Relaxed structures from a DFT study of these cases:
- a Ge dangling bond (backed by two O and one Ge) with added F near the interface of GeO2 on Ge(001) (model 2)
- a Ge dangling bond (backed by two O and one Ge) near the interface of GeO2 on Ge(001) (model 2)

They can include metastable forms and reference structures, such as a clean host or a free molecule. Learned potentials proposed many of the starting structures, and made any amorphous part.

A periodic cell (FGe124H4O64, charge +1), relaxed in r2SCAN:
193
Lattice="11.3532 0 0 0 11.3532 0 -0.3471 0.6245 28.2975" pbc="T T T"
O 11.095 2.484 0.037
Ge 7.621 1.651 0.144
Ge 4.555 4.303 0.071
O 6.184 8.145 0.09
O 0.655 8.377 0.15
O 3.947 9.754 0.301
O 9.845 10.15 0.852
O 9.52 4.46 1.01
Ge 5.181 8.939 1.299
Ge 2.89 5.68 1.391
Ge 5.846 2.811 1.518
Ge 11.053 8.997 1.509
Ge 8.379 5.69 1.602
Ge 8.692 11.327 1.59
Ge 2.233 0.731 1.714
Ge 0.362 2.415 1.707
Ge 1.354 4.383 2.803
Ge 4.108 7.256 2.816
Ge 9.789 7.287 2.804
Ge 6.875 10.136 2.755
Ge 4.176 1.621 2.921
Ge 6.954 4.366 3.047
Ge 1.275 10.206 2.97
Ge 9.907 1.485 3.087
Ge 11.235 5.821 4.191
Ge 8.27 8.656 4.19
Ge 5.564 0.16 4.309
Ge 2.781 3.075 4.336
Ge 5.526 5.886 4.334
Ge 2.7 8.67 4.263
Ge 8.442 2.972 4.385
Ge 11.249 0.107 4.536
Ge 9.876 4.424 5.729
Ge 1.265 7.238 5.671
Ge 6.987 7.264 5.742
Ge 9.667 10.04 5.705
Ge 4.147 10.073 5.709
Ge 1.38 1.608 5.78
Ge 6.972 1.573 5.768
Ge 4.134 4.465 5.786
Ge 11.087 8.596 7.044
Ge 8.414 5.823 7.131
Ge -0.062 3.017 7.174
Ge 5.556 3.011 7.175
Ge 2.683 5.858 7.163
Ge 5.581 8.705 7.155
Ge 2.762 11.494 7.164
Ge 8.386 11.509 7.189
Ge 1.144 10.079 8.38
Ge 4.146 1.583 8.616
Ge 9.861 1.579 8.586
Ge 1.317 4.421 8.631
Ge 7.001 4.424 8.579
Ge 4.206 7.228 8.55
Ge 9.805 7.206 8.603
Ge 6.995 10.104 8.625
Ge 2.387 8.406 9.635
Ge 5.696 0.299 10.013
Ge 8.461 3.043 9.98
Ge 5.587 5.822 10.039
Ge 11.212 5.791 10.039
Ge 8.412 8.656 10.011
Ge -0.064 11.502 10.014
Ge 2.755 3.014 10.053
F 3.04 9.894 10.652
Ge 1.282 7.208 11.427
Ge 9.844 10.077 11.404
Ge 1.365 1.582 11.486
Ge 7.065 1.716 11.45
Ge 4.182 4.417 11.499
Ge 9.827 4.393 11.469
Ge 6.998 7.258 11.458
Ge 4.488 10.498 11.758
Ge -0.049 8.698 12.83
Ge 8.406 11.521 12.755
Ge -0.085 3.007 12.9
Ge 8.428 5.835 12.884
Ge 2.77 5.891 12.863
Ge 5.54 8.651 12.88
Ge 5.638 3.07 12.975
Ge 2.849 0.354 13.062
Ge 9.798 1.509 14.209
Ge 9.929 7.224 14.25
Ge 1.44 10.073 14.237
Ge 6.939 10.201 14.196
Ge 1.332 4.526 14.286
Ge 7.04 4.502 14.441
Ge 4.111 7.318 14.385
Ge 4.286 1.688 14.522
Ge 8.287 8.598 15.399
Ge 0.001 11.52 15.52
Ge 8.415 2.9 15.657
Ge 2.811 3.208 15.688
Ge -0.102 5.863 15.823
Ge 5.877 6.303 15.798
Ge 2.699 8.703 15.854
Ge 5.672 11.47 15.899
O 7.112 7.513 16.152
H 3.54 4.13 16.67
Ge 1.226 1.798 16.821
O 8.854 9.446 16.826
Ge 10.114 3.997 16.975
Ge 7.104 1.611 17.246
Ge 1.063 7.473 17.318
Ge 4.072 10.129 17.306
Ge 10.416 10.12 17.266
O 5.261 6.214 17.466
O 0.048 2.918 17.561
O 0.01 8.772 17.919
O 5.937 2.731 18.049
Ge 2.618 0.562 18.395
O 9.204 4.26 18.468
O 4.582 8.929 18.539
O 10.031 11.277 18.526
O 1.683 6.622 18.749
Ge 5.313 7.356 18.815
Ge 8.399 0.456 18.971
O 7.376 10.364 18.992
O 3.366 2.022 19.119
Ge 5.024 2.393 19.509
O 1.617 11.004 19.517
O 6.823 7.721 19.632
O 4.412 6.394 19.98
Ge 9.854 4.244 20.088
O 5.651 0.892 20.162
H 8.543 1.152 20.318
O 10.774 5.729 20.256
Ge 1.169 5.9 20.272
Ge 7.309 9.253 20.324
O 10.838 2.841 20.458
O 1.871 4.29 20.523
O 5.195 3.638 20.696
O 8.873 9.043 21.041
O 8.435 4.014 21.062
Ge 5.04 5.297 21.19
Ge 1.098 11.265 21.165
Ge 0.951 3.053 21.395
O 10.743 11.055 21.374
O 1.704 1.502 21.593
O 1.571 6.9 21.644
O 6.349 9.979 21.619
Ge 5.719 11.596 21.782
O 6.531 5.865 21.888
O 1.811 9.954 22.046
O 3.999 8.292 22.345
Ge 9.757 9.935 22.271
Ge 7.885 4.92 22.441
O 3.862 5.376 22.473
O 4.187 11.325 22.561
O 6.504 1.479 22.705
Ge 2.985 6.868 22.669
Ge 3.342 9.839 22.843
O 9.244 5.901 22.913
O 0.513 3.635 22.981
O 10.427 8.607 23.177
O 8.774 10.963 23.296
O 7.441 3.913 23.783
Ge 9.371 7.372 23.835
O 7.721 7.973 23.974
Ge 6.716 2.386 24.175
O 0.581 11.088 24.183
H 1.263 10.411 24.337
O 2.618 6.965 24.379
Ge 0.91 3.28 24.64
O 3.002 9.757 24.579
O 2.553 2.682 24.735
Ge 8.45 11.229 24.993
O 5.33 2.809 25.14
O 7.847 1.511 25.175
O 10.237 7.083 25.306
O -0.142 2.128 25.434
O 0.713 4.813 25.417
O 5.115 8.113 25.351
Ge 3.364 8.212 25.366
Ge 6.821 8.494 25.387
O 7.129 10.214 25.561
Ge 0.093 11.766 25.711
Ge 3.799 2.721 25.948
O 9.838 11.127 26.062
Ge 10.769 5.684 26.175
O 9.359 4.691 26.504
O 7.53 7.549 26.678
O 3.836 1.271 26.944
O 2.538 8.143 26.888
O 1.254 11.322 26.949
O 3.47 4.1 26.985
H 6.588 1.767 27.19
O 5.328 6.067 27.609
O 0.138 6.348 27.614
Ge 2.658 11.76 27.939
Ge 9.151 3.841 28.025
Ge 1.305 7.595 28.043
Ge 6.592 7.196 28.112

A periodic cell (FGe124H4O64, charge +1), relaxed in r2SCAN:
193
Lattice="11.3532 0 0 0 11.3532 0 -0.3471 0.6245 28.2975" pbc="T T T"
O 11.115 2.499 0.027
Ge 7.636 1.663 0.14
Ge 4.569 4.314 0.066
O 6.209 8.156 0.086
O 0.668 8.387 0.146
O 3.977 9.772 0.294
O 9.864 10.162 0.847
O 9.544 4.472 1.007
Ge 5.205 8.95 1.294
Ge 2.906 5.692 1.389
Ge 5.864 2.824 1.513
Ge 11.071 9.01 1.507
Ge 8.403 5.703 1.598
Ge 8.708 11.335 1.586
Ge 2.254 0.744 1.703
Ge 0.385 2.427 1.696
Ge 1.374 4.396 2.8
Ge 4.124 7.272 2.805
Ge 9.811 7.3 2.808
Ge 6.911 10.136 2.768
Ge 4.197 1.628 2.911
Ge 6.975 4.379 3.038
Ge 1.3 10.22 2.96
Ge 9.929 1.495 3.071
Ge 11.264 5.84 4.198
Ge 8.326 8.672 4.228
Ge 5.584 0.164 4.304
Ge 2.807 3.089 4.33
Ge 5.552 5.905 4.321
Ge 2.722 8.685 4.265
Ge 8.472 2.982 4.375
Ge 11.275 0.121 4.526
Ge 6.994 1.587 5.742
Ge 9.896 4.44 5.721
Ge 1.287 7.263 5.679
Ge 7.001 7.28 5.743
Ge 9.754 10.045 5.745
Ge 4.162 10.089 5.708
Ge 1.397 1.623 5.76
Ge 4.156 4.493 5.766
Ge 5.587 3.039 7.15
Ge 8.446 5.844 7.142
Ge 11.216 8.65 7.145
Ge 2.78 0.173 7.167
Ge 8.406 0.16 7.168
Ge -0.047 3.026 7.182
Ge 2.706 5.875 7.159
Ge 5.579 8.693 7.175
Ge 1.293 10.108 8.537
Ge 4.176 1.626 8.581
Ge 9.848 1.587 8.563
Ge 7.015 4.44 8.56
Ge 1.33 4.452 8.618
Ge 4.163 7.245 8.572
Ge 9.838 7.241 8.591
Ge 7.013 10.113 8.594
Ge 5.659 0.232 10.002
Ge 8.436 3.029 9.99
Ge 5.587 5.831 10.022
Ge 2.718 8.636 9.959
Ge 8.411 8.657 10.011
Ge -0.1 11.532 10.026
Ge 2.753 3.037 10.053
Ge -0.108 5.84 10.051
F 2.785 11.478 10.128
Ge 3.986 10.303 11.239
Ge 7.017 1.663 11.432
Ge 9.825 4.412 11.439
Ge 1.342 7.265 11.412
Ge 6.951 7.294 11.442
Ge 9.824 10.088 11.403
Ge 1.322 1.613 11.478
Ge 4.167 4.444 11.485
Ge -0.065 8.685 12.826
Ge 5.46 8.756 12.811
Ge 8.381 11.508 12.782
Ge -0.116 3.043 12.934
Ge 5.59 3.031 12.946
Ge 8.379 5.842 12.892
Ge 2.756 5.901 12.889
Ge 2.783 11.568 12.984
Ge 9.759 1.533 14.209
Ge 9.917 7.207 14.221
Ge 6.879 10.184 14.176
Ge 1.312 4.538 14.299
Ge 4.104 7.38 14.334
Ge 1.372 10.058 14.267
Ge 4.237 1.573 14.418
Ge 6.981 4.476 14.403
Ge 8.266 8.579 15.399
Ge -0.058 11.52 15.541
Ge 2.79 3.128 15.622
Ge 8.37 2.913 15.668
Ge -0.124 5.876 15.846
Ge 5.837 6.315 15.795
Ge 2.673 8.695 15.865
Ge 5.648 11.455 15.9
O 7.154 7.43 16.142
H 3.594 4.006 16.587
Ge 1.191 1.792 16.814
O 8.823 9.41 16.837
Ge 10.081 4.008 16.979
Ge 7.057 1.621 17.247
Ge 1.04 7.485 17.341
Ge 4.04 10.133 17.314
Ge 10.371 10.118 17.284
O 0.034 2.94 17.544
O 5.198 6.267 17.454
O -0.011 8.788 17.937
O 5.893 2.739 18.053
Ge 2.586 0.571 18.394
O 9.185 4.255 18.481
O 9.98 11.274 18.542
O 4.542 8.951 18.57
O 1.671 6.642 18.77
Ge 5.271 7.374 18.83
Ge 8.35 0.466 18.974
O 7.328 10.373 18.987
O 3.327 2.031 19.125
Ge 4.985 2.397 19.515
O 1.59 11.011 19.518
O 6.791 7.732 19.634
O 4.389 6.391 19.99
Ge 9.852 4.236 20.094
O 5.611 0.895 20.166
H 8.495 1.16 20.322
O 10.768 5.724 20.26
Ge 1.162 5.903 20.287
Ge 7.282 9.264 20.322
O 10.847 2.837 20.449
O 1.872 4.296 20.532
O 5.169 3.637 20.705
O 8.857 9.066 21.02
O 8.442 3.997 21.077
Ge 5.029 5.298 21.197
Ge 1.09 11.27 21.172
Ge 0.952 3.054 21.396
O 10.736 11.068 21.381
O 1.706 1.504 21.602
O 6.333 9.99 21.624
O 1.561 6.897 21.665
Ge 5.704 11.607 21.788
O 6.531 5.861 21.873
O 1.812 9.957 22.043
Ge 9.742 9.942 22.261
Ge 7.883 4.92 22.44
O 3.992 8.296 22.35
O 3.863 5.383 22.491
O 4.183 11.334 22.587
O 6.504 1.493 22.695
Ge 2.981 6.872 22.683
Ge 3.337 9.844 22.85
O 9.24 5.906 22.906
O 0.503 3.635 22.979
O 10.419 8.608 23.151
O 8.765 10.964 23.296
O 7.439 3.923 23.788
Ge 9.37 7.377 23.826
O 7.721 7.983 23.968
Ge 6.718 2.393 24.171
O 0.578 11.082 24.187
H 1.266 10.412 24.342
O 2.619 6.97 24.393
Ge 0.911 3.286 24.638
O 2.993 9.759 24.584
O 2.556 2.695 24.728
Ge 8.453 11.235 24.994
O 5.332 2.82 25.13
O 7.849 1.517 25.169
O 10.246 7.094 25.293
O 5.12 8.125 25.344
O -0.136 2.132 25.434
O 0.717 4.822 25.41
Ge 3.37 8.22 25.372
Ge 6.827 8.502 25.384
O 7.134 10.221 25.566
Ge 0.099 11.771 25.713
Ge 3.802 2.733 25.942
O 9.841 11.137 26.064
Ge 10.777 5.698 26.167
O 9.367 4.705 26.5
O 7.541 7.552 26.668
O 3.845 1.281 26.931
O 2.557 8.153 26.9
O 1.267 11.329 26.946
O 3.481 4.112 26.98
H 6.604 1.783 27.183
O 5.343 6.08 27.607
O 0.147 6.361 27.605
Ge 2.674 11.768 27.932
Ge 9.168 3.853 28.022
Ge 1.316 7.602 28.044
Ge 6.611 7.204 28.109

A periodic cell (FGe124H4O64, charge +1), relaxed in HSE06:
193
Lattice="11.3532 0 0 0 11.3532 0 -0.3471 0.6245 28.2975" pbc="T T T"
O 11.101 2.528 0.073
Ge 4.568 4.336 0.09
O 6.188 8.176 0.138
Ge 7.63 1.697 0.158
O 0.639 8.385 0.174
O 3.945 9.809 0.349
O 9.828 10.177 0.884
O 9.522 4.505 1.03
Ge 5.179 8.981 1.325
Ge 2.898 5.734 1.378
Ge 5.856 2.845 1.539
Ge 11.048 9.033 1.52
Ge 8.39 5.734 1.623
Ge 8.682 11.364 1.6
Ge 2.236 0.786 1.746
Ge 0.366 2.471 1.737
Ge 1.361 4.461 2.799
Ge 4.105 7.299 2.832
Ge 9.794 7.332 2.83
Ge 6.859 10.182 2.768
Ge 4.184 1.668 2.945
Ge 1.268 10.251 2.979
Ge 9.896 1.533 3.088
Ge 6.955 4.412 3.062
Ge 11.255 5.884 4.223
Ge 8.249 8.692 4.186
Ge 5.554 0.192 4.337
Ge 2.803 3.175 4.312
Ge 5.527 5.929 4.346
Ge 2.694 8.716 4.273
Ge 8.441 3.016 4.397
Ge 11.237 0.156 4.534
Ge 1.368 1.722 5.706
Ge 9.881 4.474 5.731
Ge 1.28 7.311 5.717
Ge 4.135 10.094 5.738
Ge 9.627 10.092 5.679
Ge 6.964 1.615 5.771
Ge 4.131 4.537 5.814
Ge 6.984 7.303 5.758
Ge 11.051 8.678 7.035
Ge 2.772 0.299 7.082
Ge 8.44 5.872 7.145
Ge 8.363 0.185 7.187
Ge -0.061 3.067 7.172
Ge 5.564 3.062 7.174
Ge 2.692 5.921 7.22
Ge 5.574 8.711 7.195
Ge 0.95 10.457 8.19
Ge 4.162 1.628 8.611
Ge 9.848 1.607 8.56
Ge 1.331 4.447 8.641
Ge 7.068 4.405 8.576
Ge 4.31 7.147 8.62
Ge 9.832 7.259 8.625
Ge 6.993 10.118 8.627
F 2.042 9.093 8.943
Ge 8.459 3.007 10.003
Ge -0.091 5.84 10.05
Ge 8.394 8.657 10.023
Ge 5.601 11.572 10.008
Ge -0.121 0.223 10.066
Ge 2.76 3.029 10.056
Ge 5.686 5.747 10.07
Ge 3.105 8.355 10.334
Ge 7.015 1.636 11.437
Ge 9.845 10.045 11.416
Ge 1.358 1.61 11.493
Ge 4.204 4.394 11.515
Ge 9.843 4.405 11.469
Ge 1.352 7.182 11.521
Ge 7.007 7.255 11.501
Ge 4.225 10.175 11.466
Ge 8.399 11.486 12.762
Ge -0.084 3.015 12.919
Ge 2.8 5.825 12.942
Ge 8.422 5.803 12.902
Ge -0.049 8.66 12.853
Ge 5.56 8.7 12.887
Ge 2.797 11.527 12.898
Ge 5.628 3.001 12.966
Ge 9.79 1.496 14.194
Ge 1.407 10.04 14.249
Ge 6.979 10.152 14.234
Ge 1.358 4.462 14.335
Ge 9.943 7.171 14.254
Ge 4.251 1.514 14.377
Ge 7.012 4.451 14.433
Ge 4.151 7.316 14.378
Ge 8.315 8.531 15.421
Ge -0.038 11.48 15.519
Ge 2.821 3.035 15.621
Ge 8.413 2.88 15.652
Ge -0.077 5.828 15.834
Ge 5.881 6.261 15.793
Ge 2.699 8.668 15.837
Ge 5.657 11.429 15.871
O 7.179 7.392 16.13
H 3.663 3.906 16.561
Ge 1.207 1.73 16.823
O 8.883 9.313 16.877
Ge 10.123 3.97 16.968
Ge 7.074 1.592 17.218
Ge 1.075 7.449 17.324
Ge 4.061 10.103 17.284
Ge 10.404 10.073 17.271
O 0.068 2.901 17.53
O 5.272 6.193 17.458
O 0.065 8.779 17.911
O 5.93 2.715 18.036
Ge 2.61 0.517 18.394
O 9.225 4.259 18.454
O 4.589 8.896 18.494
O 10.004 11.257 18.494
O 1.666 6.598 18.759
Ge 5.313 7.333 18.8
Ge 8.378 0.441 18.939
O 7.357 10.356 18.98
O 3.378 1.968 19.095
Ge 5.017 2.381 19.489
O 1.644 10.96 19.537
O 6.809 7.717 19.627
O 4.415 6.383 19.967
Ge 9.838 4.25 20.082
O 5.683 0.917 20.168
H 8.537 1.154 20.274
O 10.761 5.725 20.267
Ge 1.15 5.893 20.282
Ge 7.294 9.248 20.307
O 10.812 2.852 20.466
O 1.835 4.284 20.546
O 5.152 3.635 20.664
O 8.417 4.03 21.044
O 8.855 9.061 21.024
Ge 5.019 5.284 21.177
Ge 1.087 11.247 21.161
Ge 0.921 3.041 21.4
O 10.737 11.045 21.38
O 1.673 1.492 21.564
O 1.565 6.888 21.649
O 6.343 9.982 21.597
Ge 5.709 11.59 21.768
O 6.505 5.836 21.884
O 1.781 9.951 22.069
O 3.975 8.289 22.334
Ge 9.74 9.929 22.261
Ge 7.865 4.91 22.432
O 3.848 5.38 22.46
O 4.156 11.311 22.485
O 6.472 1.434 22.748
Ge 2.977 6.866 22.669
Ge 3.326 9.835 22.82
O 9.208 5.896 22.917
O 0.49 3.586 22.994
O 10.391 8.59 23.153
O 8.79 10.952 23.311
O 7.426 3.89 23.76
Ge 9.348 7.365 23.828
O 7.703 7.959 23.993
Ge 6.707 2.376 24.183
O 0.628 11.082 24.256
O 2.639 6.981 24.379
H 1.363 10.469 24.416
O 3.033 9.769 24.559
Ge 0.907 3.284 24.652
O 2.559 2.729 24.755
Ge 8.456 11.235 24.998
O 7.843 1.509 25.175
O 5.331 2.799 25.152
O 10.213 7.082 25.294
O 0.689 4.827 25.394
O 5.114 8.134 25.383
Ge 3.37 8.233 25.36
Ge 6.819 8.504 25.398
O -0.115 2.135 25.473
O 7.142 10.216 25.556
Ge 0.099 11.776 25.752
Ge 3.803 2.752 25.962
O 9.84 11.144 26.063
Ge 10.77 5.705 26.169
O 9.372 4.717 26.535
O 7.525 7.591 26.705
O 2.517 8.197 26.865
O 3.809 1.312 26.965
O 3.509 4.132 26.998
O 1.237 11.366 27.019
H 6.6 1.831 27.193
O 0.165 6.38 27.584
O 5.354 6.098 27.66
Ge 1.305 7.635 28.027
Ge 2.657 11.801 27.975
Ge 9.165 3.883 28.057
Ge 6.602 7.241 28.141

A periodic cell (FGe124H4O64, net moment 1 μB), relaxed in HSE06:
193
Lattice="11.3532 0 0 0 11.3532 0 -0.3471 0.6245 28.2975" pbc="T T T"
O 11.109 2.515 0.073
Ge 4.581 4.331 0.095
O 6.189 8.165 0.125
Ge 7.645 1.691 0.173
O 0.657 8.382 0.179
O 3.96 9.792 0.328
O 9.855 10.176 0.879
O 9.537 4.509 1.02
Ge 5.19 8.975 1.322
Ge 2.913 5.726 1.389
Ge 5.868 2.84 1.544
Ge 11.064 9.028 1.531
Ge 8.402 5.727 1.635
Ge 8.706 11.355 1.61
Ge 0.38 2.451 1.738
Ge 2.246 0.768 1.762
Ge 1.366 4.446 2.79
Ge 4.118 7.297 2.839
Ge 9.802 7.326 2.835
Ge 6.875 10.174 2.758
Ge 4.195 1.667 2.949
Ge 1.278 10.239 3.003
Ge 9.918 1.517 3.107
Ge 6.97 4.4 3.073
Ge 11.263 5.866 4.215
Ge 8.255 8.689 4.185
Ge 5.577 0.188 4.327
Ge 2.808 3.171 4.309
Ge 2.711 8.705 4.292
Ge 8.457 3.006 4.412
Ge 5.539 5.922 4.353
Ge 11.252 0.145 4.569
Ge 1.412 1.7 5.723
Ge 9.901 4.462 5.747
Ge 1.287 7.275 5.709
Ge 4.174 10.092 5.732
Ge 9.65 10.052 5.696
Ge 6.982 1.598 5.784
Ge 4.143 4.524 5.813
Ge 7.001 7.293 5.759
Ge 11.099 8.643 7.041
Ge 2.806 0.255 7.093
Ge 8.396 0.175 7.196
Ge -0.05 3.034 7.181
Ge 5.573 3.056 7.177
Ge 2.697 5.902 7.214
Ge 8.446 5.863 7.152
Ge 5.594 8.706 7.19
Ge 0.764 10.656 8.011
Ge 4.162 1.623 8.604
Ge 9.84 1.616 8.597
Ge 1.325 4.441 8.643
Ge 7.037 4.436 8.582
Ge 4.264 7.193 8.607
Ge 9.838 7.259 8.617
Ge 7 10.124 8.63
F 1.879 9.211 9.065
Ge 5.596 0.223 10.009
Ge 8.429 3.036 10
Ge -0.095 5.843 10.05
Ge 8.41 8.669 10.024
Ge -0.122 0.233 10.079
Ge 2.751 3.019 10.058
Ge 5.642 5.793 10.057
Ge 3.014 8.43 10.265
Ge 7.005 1.647 11.435
Ge 9.849 10.067 11.43
Ge 1.339 1.614 11.509
Ge 4.194 4.402 11.505
Ge 9.832 4.414 11.466
Ge 1.353 7.188 11.513
Ge 7.002 7.269 11.488
Ge 4.211 10.173 11.451
Ge -0.056 8.657 12.848
Ge 8.382 11.492 12.762
Ge -0.09 3.035 12.921
Ge 2.789 5.83 12.934
Ge 8.414 5.816 12.893
Ge 5.552 8.713 12.872
Ge 2.796 11.534 12.891
Ge 5.617 3.01 12.961
Ge 9.782 1.505 14.184
Ge 1.403 10.044 14.239
Ge 6.962 10.163 14.233
Ge 1.345 4.481 14.338
Ge 9.928 7.183 14.254
Ge 4.238 1.525 14.373
Ge 7.005 4.462 14.424
Ge 4.146 7.323 14.362
Ge 8.3 8.544 15.42
Ge -0.047 11.484 15.507
Ge 8.405 2.889 15.644
Ge 2.806 3.045 15.617
Ge -0.093 5.841 15.837
Ge 5.872 6.272 15.782
Ge 2.693 8.67 15.828
Ge 5.638 11.437 15.867
O 7.162 7.409 16.138
H 3.645 3.904 16.572
Ge 1.195 1.734 16.813
O 8.881 9.312 16.882
Ge 10.114 3.975 16.966
Ge 7.065 1.596 17.203
Ge 1.068 7.457 17.32
Ge 4.051 10.104 17.279
Ge 10.402 10.079 17.264
O 0.055 2.901 17.533
O 5.266 6.195 17.453
O 0.068 8.791 17.915
O 5.931 2.719 18.041
Ge 2.599 0.517 18.382
O 9.22 4.256 18.462
O 4.587 8.902 18.497
O 9.999 11.255 18.497
O 1.661 6.605 18.761
Ge 5.31 7.337 18.791
Ge 8.371 0.446 18.924
O 7.35 10.361 18.977
O 3.369 1.966 19.095
Ge 5.009 2.377 19.484
O 1.637 10.967 19.538
O 6.806 7.718 19.623
O 4.418 6.385 19.965
Ge 9.841 4.24 20.083
O 5.671 0.913 20.168
H 8.525 1.157 20.262
O 10.763 5.716 20.278
Ge 1.151 5.892 20.279
Ge 7.293 9.25 20.298
O 10.821 2.846 20.47
O 1.84 4.284 20.544
O 5.146 3.631 20.663
O 8.854 9.06 21.019
O 8.428 4.013 21.055
Ge 5.023 5.282 21.169
Ge 1.088 11.248 21.163
Ge 0.929 3.042 21.403
O 10.739 11.042 21.388
O 1.674 1.49 21.578
O 1.568 6.883 21.65
O 6.345 9.98 21.595
Ge 5.711 11.588 21.767
O 6.513 5.828 21.873
O 1.787 9.952 22.068
O 3.978 8.289 22.329
Ge 9.739 9.922 22.259
Ge 7.867 4.902 22.433
O 3.858 5.38 22.457
O 4.165 11.308 22.499
O 6.481 1.432 22.74
Ge 2.982 6.864 22.666
Ge 3.329 9.833 22.823
O 9.208 5.889 22.921
O 0.503 3.594 22.995
O 10.391 8.58 23.146
O 8.789 10.941 23.314
O 7.42 3.888 23.763
Ge 9.351 7.357 23.833
O 7.709 7.955 24
Ge 6.708 2.368 24.182
O 0.629 11.067 24.261
O 2.646 6.976 24.375
H 1.367 10.459 24.424
O 3.034 9.761 24.561
Ge 0.912 3.281 24.655
O 2.561 2.72 24.761
Ge 8.459 11.228 25.001
O 5.326 2.783 25.143
O 7.848 1.502 25.169
O 10.224 7.075 25.294
O 0.697 4.822 25.399
O 5.12 8.129 25.367
Ge 3.375 8.226 25.363
Ge 6.825 8.496 25.408
O -0.117 2.127 25.458
O 7.147 10.209 25.561
Ge 0.105 11.771 25.756
Ge 3.806 2.743 25.97
O 9.844 11.14 26.064
Ge 10.778 5.7 26.179
O 9.384 4.707 26.535
O 7.532 7.58 26.709
O 2.522 8.185 26.863
O 3.812 1.304 26.968
O 3.521 4.13 26.996
O 1.246 11.368 27.016
H 6.623 1.832 27.201
O 0.173 6.38 27.587
O 5.364 6.09 27.653
Ge 1.32 7.628 28.042
Ge 2.663 11.792 27.988
Ge 9.175 3.876 28.063
Ge 6.611 7.23 28.152
